Relaxed crystal structures

VCrGaN (P63mc), relaxed in r2SCAN:
{"group": "P6_3mc", "cell": {"a": 2.863, "c": 13.199}, "sites": [["Cr", "2b", "1/3", "2/3", 0.087], ["V", "2b", "1/3", "2/3", 0.4073], ["Ga", "2b", "1/3", "2/3", 0.7483], ["N", "2a", 0, 0, 0.0009]]}

ThCrSiN (P4/nmm), relaxed in r2SCAN:
{"group": "P4/nmm", "origin": 2, "cell": {"a": 4.159, "c": 8.576}, "sites": [["Th", "2c", 0.25, 0.25, 0.1301], ["Cr", "2b", 0.75, 0.25, 0.5], ["Si", "2c", 0.25, 0.25, 0.6515], ["N", "2a", 0.75, 0.25, 0]]}

MnTh2CN2 (Immm), relaxed in r2SCAN:
{"group": "Immm", "cell": {"a": 3.888, "b": 3.566, "c": 12.849}, "sites": [["Th", "4i", 0, 0, 0.3558], ["Mn", "2a", 0, 0, 0], ["N", "4i", 0, 0, 0.164], ["C", "2b", 0.5, 0, 0]]}

V7CrGa4N4 (P63mc), relaxed in PBEsol:
{"group": "P6_3mc", "cell": {"a": 5.756, "c": 12.59}, "sites": [["Cr", "2b", "1/3", "2/3", 0.089], ["V", "6c", 0.8333, 0.1667, 0.0905], ["V", "2b", "1/3", "2/3", 0.421], ["V", "6c", 0.8329, 0.1671, 0.4214], ["Ga", "2b", "1/3", "2/3", 0.7557], ["Ga", "6c", 0.8311, 0.1689, 0.7549], ["N", "2a", 0, 0, 0.0063], ["N", "6c", 0.5001, 0.4999, 0.0064]]}

V7CrGa4N4 (P63mc), relaxed in r2SCAN:
{"group": "P6_3mc", "cell": {"a": 5.778, "c": 12.863}, "sites": [["Cr", "2b", "1/3", "2/3", 0.0875], ["V", "6c", 0.8325, 0.1675, 0.0805], ["V", "2b", "1/3", "2/3", 0.407], ["V", "6c", 0.8331, 0.1669, 0.4108], ["Ga", "2b", "1/3", "2/3", 0.7455], ["Ga", "6c", 0.834, 0.166, 0.746], ["N", "2a", 0, 0, -0.0033], ["N", "6c", 0.4988, 0.5012, -0.0031]]}

Ti7CrAl4N4 (P63mc), relaxed in r2SCAN:
{"group": "P6_3mc", "cell": {"a": 5.915, "c": 13.575}, "sites": [["Cr", "2b", "1/3", "2/3", 0.086], ["Ti", "6c", 0.8336, 0.1664, 0.0836], ["Ti", "2b", "1/3", "2/3", 0.4129], ["Ti", "6c", 0.8327, 0.1673, 0.4122], ["Al", "2b", "1/3", "2/3", 0.7486], ["Al", "6c", 0.8305, 0.1695, 0.7473], ["N", "2a", 0, 0, -0.0017], ["N", "6c", 0.4992, 0.5008, -0.0005]]}

V7MnGa4N4 (P63mc), relaxed in r2SCAN:
{"group": "P6_3mc", "cell": {"a": 5.805, "c": 12.811}, "sites": [["Mn", "2b", "1/3", "2/3", 0.0875], ["V", "6c", 0.8306, 0.1694, 0.0774], ["V", "2b", "1/3", "2/3", 0.4034], ["V", "6c", 0.8331, 0.1669, 0.4096], ["Ga", "2b", "1/3", "2/3", 0.7427], ["Ga", "6c", 0.8361, 0.1639, 0.7436], ["N", "2a", 0, 0, -0.0049], ["N", "6c", 0.5, 0.5, -0.0054]]}

V7CrGa4N4 (P-3m1), relaxed in r2SCAN:
{"group": "P-3m1", "cell": {"a": 5.784, "c": 12.817}, "sites": [["Cr", "2d", "1/3", "2/3", 0.0918], ["V", "6i", 0.8321, 0.1679, 0.0843], ["V", "2d", "1/3", "2/3", 0.4137], ["V", "6i", 0.8341, 0.1659, 0.4144], ["Ga", "2d", "1/3", "2/3", 0.751], ["Ga", "6i", 0.834, 0.166, 0.7497], ["N", "1a", 0, 0, 0], ["N", "3e", 0.5, 0, 0], ["N", "1b", 0, 0, 0.5], ["N", "3f", 0.5, 0, 0.5]]}

V7CrGa4N4 (Pm), relaxed in r2SCAN:
{"group": "Pm", "cell": {"a": 4.992, "b": 2.878, "c": 13.014, "beta": 90.05}, "sites": [["Cr", "1a", 0.3333, 0, 0.09], ["V", "1b", 0.8338, 0.5, 0.0815], ["V", "1a", 0.3343, 0, 0.4115], ["V", "1b", 0.835, 0.5, 0.4109], ["V", "1a", 0.6693, 0, 0.5834], ["V", "1b", 0.1679, 0.5, 0.5844], ["V", "1a", 0.6681, 0, 0.9082], ["V", "1b", 0.1717, 0.5, 0.9106], ["Ga", "1a", 0.6742, 0, 0.2483], ["Ga", "1b", 0.1685, 0.5, 0.2498], ["Ga", "1a", 0.3345, 0, 0.7466], ["Ga", "1b", 0.8337, 0.5, 0.7466], ["N", "1a", 0.0056, 0, -0.0026], ["N", "1b", 0.4984, 0.5, 0.0003], ["N", "1a", 0.0022, 0, 0.4979], ["N", "1b", 0.5013, 0.5, 0.4978]]}

V7CrGa4N4 (C2/m), relaxed in r2SCAN:
{"group": "C2/m", "cell": {"a": 10.044, "b": 5.782, "c": 12.9, "beta": 90.01}, "sites": [["Cr", "4i", 0.9178, 0, 0.0914], ["V", "4i", 0.4175, 0, 0.0876], ["V", "8j", 0.1662, 0.2519, 0.0843], ["V", "4i", 0.9187, 0, 0.4143], ["V", "4i", 0.4153, 0, 0.4145], ["V", "8j", 0.167, 0.2521, 0.4146], ["Ga", "4i", 0.9156, 0, 0.7497], ["Ga", "4i", 0.4169, 0, 0.7502], ["Ga", "8j", 0.1676, 0.2503, 0.7488], ["N", "4i", 0.2488, 0, -0.0004], ["N", "4g", 0, 0.2467, 0], ["N", "4i", 0.2487, 0, 0.5], ["N", "4h", 0, 0.2511, 0.5]]}
